Relaxed surfaces of Au2ZnO4 (Fddd)

Miller indices refer to the conventional cell with roughly a = 6.1 Å, b = 10.7 Å, c = 11.7 Å. A slab's termination, or an adsorbate's site, needn't be the most stable one. Unless it was free, the lattice is the bulk crystal's, which may come from another functional.

A (001) slab (16 Au, 32 O and 8 Zn atoms), relaxed in r2SCAN with the first 26 atoms held:
56
Lattice="6.1738 0 0 0.182 10.5861 0 0 0 25.9409" pbc="T T F"
O 0.851 2.676 11.468
O 3.938 2.676 11.542
Au 2.383 3.97 11.463
Au 5.47 3.97 11.548
O 0.829 5.264 11.542
O 3.916 5.264 11.468
O 0.942 7.969 11.542
O 4.029 7.969 11.468
Au 2.474 9.263 11.548
Au 5.561 9.263 11.463
O 0.92 10.557 11.468
O 4.007 10.557 11.542
Zn 3.881 1.323 12.97
Zn 0.885 6.616 12.97
O 5.07 0.676 14.399
Au 0.794 1.323 14.393
O 2.693 1.971 14.399
O 2.074 5.969 14.399
Au 3.972 6.616 14.393
O 5.871 7.264 14.399
O 0.485 3.322 14.472
Au 2.383 3.97 14.478
O 4.282 4.617 14.472
O 3.663 8.615 14.472
Au 5.561 9.263 14.478
O 1.286 9.91 14.472
O 0.777 8.409 7.59
Zn 5.513 9.185 8.203
O 3.522 3.27 8.264
Au 0.898 6.482 8.423
Au 2.409 9.204 8.424
O 1.841 0.62 8.493
Au 5.396 3.938 8.536
O 5.147 5.951 8.484
O 2.804 7.224 8.542
Au 3.744 1.367 8.618
O 5.646 1.941 8.692
O 1.103 4.592 8.841
O 4.154 9.925 9.019
Zn 0.788 1.356 10.016
Zn 3.957 6.546 9.991
Zn 5.47 3.97 15.894
Zn 2.477 9.263 15.973
O 2.944 5.262 17.038
O 1.835 2.682 17.053
O 4.939 2.747 17.32
O 6.013 5.193 17.316
O 1.868 0.094 17.365
Au 0.335 1.469 17.418
Au 3.361 1.478 17.362
Au 1.417 6.462 17.363
Au 4.444 6.472 17.418
O 2.91 7.846 17.37
Zn 5.566 9.256 17.647
O 4.913 0.323 17.946
O 6.041 7.608 17.971

A (001) slab (16 Au, 32 O and 8 Zn atoms), relaxed in r2SCAN:
56
Lattice="6.0821 0 0 0 10.7457 0 0 0 25.9409" pbc="T T F"
O 2.241 10.185 7.561
O 5.061 4.701 8.225
Zn 0.833 9.403 8.243
Au 2.408 1.377 8.341
O 0.498 2.005 8.4
Au 3.855 9.374 8.437
O 4.299 0.59 8.487
O 3.418 7.401 8.505
Au 0.828 3.981 8.552
Au 5.321 6.598 8.571
O 1.13 5.961 8.691
O 2.683 3.235 8.848
O 5.578 8.609 9.054
Zn 5.407 1.43 9.894
Zn 2.349 6.671 10.032
O 0.468 0.668 11.353
Au 2.364 1.37 11.446
O 4.263 2.079 11.361
Au 3.883 4.051 11.415
O 2.719 10.129 11.384
O 5.773 4.782 11.464
O 3.494 6.02 11.485
O 1.201 7.462 11.477
Au 0.822 9.437 11.463
O 2 3.332 11.601
Au 5.388 6.744 11.578
O 5.03 8.71 11.689
Zn 0.802 4.067 12.939
Zn 3.763 9.439 12.954
O 5.617 3.337 14.203
Au 5.259 1.371 14.315
O 2.564 8.705 14.292
O 1.071 0.647 14.408
O 3.364 2.089 14.416
Au 3.743 4.065 14.429
Au 2.201 6.743 14.447
O 4.874 10.155 14.428
O 1.846 4.756 14.508
O 4.097 6.041 14.539
O 0.302 7.452 14.532
Au 0.682 9.424 14.477
Zn 2.216 1.298 15.86
Zn 5.24 6.803 15.998
O 5.069 3.236 16.838
O 1.882 8.608 17.045
O 3.435 0.588 17.202
Au 5.326 1.225 17.322
Au 3.737 9.354 17.341
O 1.147 2.028 17.387
O 0.266 5.963 17.406
Au 0.71 4.002 17.455
O 4.067 7.378 17.493
Zn 3.732 4.03 17.649
Au 2.157 6.75 17.552
O 5.586 10.074 17.668
O 2.324 4.812 18.332

A (001) slab (8 Au, 16 O and 4 Zn atoms), relaxed in r2SCAN with the first 14 atoms held:
28
Lattice="6.0821 0 0 3.041 5.3728 0 0 0 24.5183" pbc="T T F"
Au 5.322 1.343 10.04
O 5.693 3.314 10.046
O 7.991 4.745 10.046
O 1.132 0.628 10.12
O 3.43 2.058 10.12
Au 3.801 4.03 10.125
Zn 2.281 1.343 11.548
O 3.43 0.628 12.976
O 7.214 2.058 12.976
O 4.95 3.314 13.05
Au 6.842 4.03 12.97
O 8.734 4.745 13.05
Au 5.322 1.343 13.056
Zn 3.801 4.03 14.478
Au 3.801 4.03 7.137
O 0.472 0.594 7.153
Au 2.281 1.343 7.177
O 4.089 2.093 7.153
O 1.913 3.316 7.182
O 5.69 4.743 7.182
Zn 6.842 4.03 8.579
Au 2.281 1.343 15.909
O 2.659 3.317 15.925
O 4.944 4.743 15.925
O 4.147 0.625 15.977
O 6.497 2.061 15.977
Au 6.842 4.03 15.957
Zn 5.322 1.343 17.234

A (113) slab (16 Au, 32 O and 8 Zn atoms), relaxed in r2SCAN:
56
Lattice="6.1738 0 0 -1.68 9.8682 0 0 0 25.9318" pbc="T T F"
O -0.395 8.838 7.324
O 1.247 4.651 7.4
O 2.661 8.872 7.449
Au 2.852 3.763 7.731
O 4.864 3.333 7.921
O 2.956 1.783 8.027
Au 1.151 7.783 8.137
Au 4.198 7.805 8.112
Zn 1.504 0.597 8.215
Zn -0.197 4.789 8.629
O -0.44 6.703 8.819
Au 4.692 1.625 8.97
O 2.694 6.796 8.971
O 0.407 1.315 9.633
O 4.34 0.108 10.281
O -0.125 4.555 10.622
O 2.971 4.555 10.62
Au 4.541 9.495 10.724
Zn 2.925 6.514 10.901
O 0.264 8.974 11.061
Au 1.409 3.487 11.354
Au 4.502 3.532 11.421
O 4.209 7.778 11.706
Zn 3.153 0.477 11.8
O 2.946 2.415 12.093
Au -0.063 7.292 12.141
O -0.143 2.501 12.207
O 1.842 6.837 12.531
O -0.344 5.733 13.401
O 3.32 0.202 13.725
O 0.231 0.287 13.839
Au 1.561 5.278 13.791
Zn 0.025 2.225 14.132
O 3.463 4.793 14.226
Au 3.169 9.038 14.51
Au 0.088 9.084 14.578
O 1.234 3.597 14.871
Zn 4.747 6.056 15.031
Au 3.131 3.075 15.208
O 1.623 8.015 15.31
O 4.7 8.015 15.312
O 5.012 2.594 15.651
O 2.771 1.387 16.298
Au 4.66 1.077 16.962
O 4.978 5.774 16.961
O 1.938 5.867 17.113
Zn 1.695 7.781 17.303
Zn 1.674 2.105 17.716
Au 0.347 4.787 17.795
Au 3.474 4.765 17.82
O 0.221 0.919 17.905
O 2.807 9.237 18.011
Au -1.354 8.808 18.201
O 5.011 3.698 18.483
O 0.251 7.919 18.531
O 1.893 3.733 18.608

A (131) slab (16 Au, 32 O and 8 Zn atoms), relaxed in r2SCAN with the first 22 atoms held:
56
Lattice="6.6025 0 0 2.4005 9.7181 0 0 0 26.1804" pbc="T T F"
O 3.947 5.335 11.175
Zn 4.051 8.975 11.225
O 2.389 1.051 11.556
O 1.412 3.448 11.639
O 6.956 5.938 11.575
O 5.848 8.278 11.621
Zn 2.151 5.241 11.971
O 2.254 8.882 12.021
Au 5.514 0.928 12.333
O 4.713 2.753 12.686
Au 1.588 2.085 13.101
Au 6.014 6.912 13.079
O 2.889 6.244 13.494
Au 2.088 8.069 13.847
O 5.348 0.115 14.159
Zn 5.452 3.756 14.209
O 6.19 5.549 14.541
O 1.754 0.718 14.56
O 7.249 3.059 14.605
O 5.213 7.946 14.624
Zn 3.551 0.021 14.956
O 3.655 3.662 15.006
O 0.409 0.025 7.635
O 3.858 7.335 7.675
Au 8.505 8.02 7.926
Au 4.651 9.215 8.12
O 2.944 1.327 8.545
O 7.504 6.396 8.521
Zn 6.931 4.53 8.733
O 6.655 8.79 8.662
O 1.99 3.856 8.81
O 5.09 4.405 8.984
Zn 4.71 0.914 9.223
Au 4.024 6.195 9.376
Au 2.125 2.393 10.065
Au 6.744 7.318 10.125
O 3.109 7.682 10.168
O 5.77 1.775 10.474
Au 4.89 3.594 10.841
Au 2.712 5.403 15.339
O 1.832 7.222 15.706
O 4.493 1.315 16.012
Au 0.858 1.679 16.055
Au 5.477 6.603 16.115
Au 3.578 2.802 16.805
Zn 2.892 8.083 16.958
O 2.512 4.592 17.196
Zn 7.274 4.467 17.448
O 5.612 5.141 17.37
O 0.947 0.206 17.518
O 4.658 7.67 17.635
O 6.701 2.601 17.659
Au 5.352 9.5 18.061
Au 5.7 0.977 18.255
O 3.744 1.662 18.506
O 7.193 8.972 18.545
